Relaxed surfaces of CoFe2Al (P4/nmm)

Miller indices refer to the conventional cell with roughly a = 4.0 Å, c = 5.8 Å. A slab's termination, or an adsorbate's site, needn't be the most stable one. Unless it was free, the lattice is the bulk crystal's, which may come from another functional.

A (100) slab (4 Al, 4 Co and 8 Fe atoms, net moment 24 μB), relaxed in RPBE:
16
Lattice="4.0475 0 0 0 5.85 0 0 0 20.2112" pbc="T T F"
Al 0 4.475 6.961
Co 2.024 0.023 7.14
Fe 0 1.45 7.109
Fe 2.024 2.951 7.065
Fe 0 2.928 9.037
Co 0 0.01 9.073
Al 2.024 1.437 9.139
Fe 2.024 4.377 9.091
Fe 0 1.473 11.12
Al 0 4.413 11.072
Co 2.024 5.84 11.138
Fe 2.024 2.922 11.174
Fe 0 2.899 13.146
Fe 2.024 4.4 13.103
Co 0 5.827 13.071
Al 2.024 1.375 13.25

A (100) slab with H added as an adsorbate (8 Al, 8 Co, 16 Fe and 1 H atoms, net moment 47.6 μB), relaxed in RPBE with the first 16 atoms held:
33
Lattice="4.0475 5.85 0 -4.0475 5.85 0 0 0 20.2112" pbc="T T F"
Al 0 4.475 5.711
Al 0 10.325 5.711
Fe -2.024 2.951 5.815
Fe 2.024 2.951 5.815
Fe 0 1.45 5.859
Co -2.024 5.873 5.89
Co 2.024 5.873 5.89
Fe 0 7.3 5.859
Co 0 0.01 7.823
Fe 0 2.928 7.787
Fe -2.024 4.377 7.841
Fe 2.024 4.377 7.841
Co 0 5.86 7.823
Fe 0 8.778 7.787
Al -2.024 7.287 7.889
Al 2.024 7.287 7.889
Al -0.013 4.417 9.826
Al -0.014 10.256 9.819
Fe -0.009 1.459 9.878
Fe 2.004 2.919 9.91
Co -2.034 5.836 9.883
Co 2.013 5.84 9.884
Fe -0.012 7.334 9.882
Fe 2.02 8.77 9.91
Fe 1.978 4.382 11.847
Co -0.023 5.834 11.819
Co 4.025 5.816 11.825
Fe -0.026 2.905 11.892
Fe -2.041 4.383 11.865
Fe -0.018 8.756 11.931
Al -2.048 7.226 11.983
Al 2.005 7.225 11.983
H 0.395 10.283 12.804

A (100) slab with OH added as an adsorbate (8 Al, 8 Co, 16 Fe, 1 H and 1 O atoms, net moment 47.9 μB), relaxed in RPBE with the first 16 atoms held:
34
Lattice="4.0475 5.85 0 -4.0475 5.85 0 0 0 20.2112" pbc="T T F"
Al 0 4.475 5.711
Al 0 10.325 5.711
Fe -2.024 2.951 5.815
Fe 2.024 2.951 5.815
Fe 0 1.45 5.859
Co -2.024 5.873 5.89
Co 2.024 5.873 5.89
Fe 0 7.3 5.859
Co 0 0.01 7.823
Fe 0 2.928 7.787
Fe -2.024 4.377 7.841
Fe 2.024 4.377 7.841
Co 0 5.86 7.823
Fe 0 8.778 7.787
Al -2.024 7.287 7.889
Al 2.024 7.287 7.889
Al 0.009 4.412 9.794
Al 0.007 10.258 9.824
Fe 0.007 1.471 9.854
Co -2.01 5.845 9.882
Co 2.036 5.822 9.89
Fe 0.006 7.327 9.89
Fe 2.025 8.769 9.92
Fe -2.026 8.763 9.971
Fe 0.017 2.906 11.84
Fe -1.988 4.406 11.832
Co 0.055 5.773 11.793
Co -3.994 5.858 11.804
Fe 2.084 4.477 11.917
Fe 0.087 8.79 11.937
Al -1.953 7.17 12.044
Al 2.054 7.219 11.98
O -1.592 8.643 13.262
H -1.44 8.638 14.224

A (100) slab with OH added as an adsorbate (8 Al, 8 Co, 16 Fe, 1 H and 1 O atoms, net moment 47.6 μB), relaxed in RPBE with the first 16 atoms held:
34
Lattice="4.0475 5.85 0 -4.0475 5.85 0 0 0 20.2112" pbc="T T F"
Al 0 4.475 5.711
Al 0 10.325 5.711
Fe -2.024 2.951 5.815
Fe 2.024 2.951 5.815
Fe 0 1.45 5.859
Co -2.024 5.873 5.89
Co 2.024 5.873 5.89
Fe 0 7.3 5.859
Co 0 0.01 7.823
Fe 0 2.928 7.787
Fe -2.024 4.377 7.841
Fe 2.024 4.377 7.841
Co 0 5.86 7.823
Fe 0 8.778 7.787
Al -2.024 7.287 7.889
Al 2.024 7.287 7.889
Al 0 4.407 9.839
Al 0.008 10.268 9.819
Fe 0.004 1.486 9.871
Co -2.017 5.831 9.883
Co 2.02 5.829 9.878
Fe 0.002 7.313 9.861
Fe -2.017 8.782 9.904
Fe 2.021 8.777 9.919
Co -0.005 5.899 11.844
Co 0.009 11.679 11.81
Fe -0.011 2.805 11.947
Fe -2.061 4.39 11.887
Fe 2.077 4.375 11.853
Al -2.021 7.249 11.949
Fe 0.012 8.76 11.885
Al 2.017 7.2 11.957
O -0.29 4.386 13.172
H -0.311 4.442 14.14

A (100) slab (8 Al, 8 Co and 16 Fe atoms, net moment 48 μB), relaxed in RPBE with the first 16 atoms held:
32
Lattice="4.0475 5.85 0 -4.0475 5.85 0 0 0 20.2112" pbc="T T F"
Al 0 4.475 5.711
Al 0 10.325 5.711
Fe -2.024 2.951 5.815
Fe 2.024 2.951 5.815
Fe 0 1.45 5.859
Co -2.024 5.873 5.89
Co 2.024 5.873 5.89
Fe 0 7.3 5.859
Co 0 0.01 7.823
Fe 0 2.928 7.787
Fe -2.024 4.377 7.841
Fe 2.024 4.377 7.841
Co 0 5.86 7.823
Fe 0 8.778 7.787
Al -2.024 7.287 7.889
Al 2.024 7.287 7.889
Al 0.003 4.411 9.824
Al 0.003 10.262 9.82
Fe 0.003 1.47 9.87
Fe -2.021 2.922 9.924
Co -2.02 5.839 9.889
Co 2.026 5.838 9.888
Fe 0.003 7.321 9.869
Fe -2.021 8.771 9.922
Co 0.006 5.827 11.823
Co 0.007 11.673 11.819
Fe 0.005 2.894 11.898
Fe -2.019 4.4 11.855
Fe 2.031 4.397 11.852
Fe 0.007 8.748 11.892
Al -2.017 7.225 12
Al 2.029 7.222 11.999
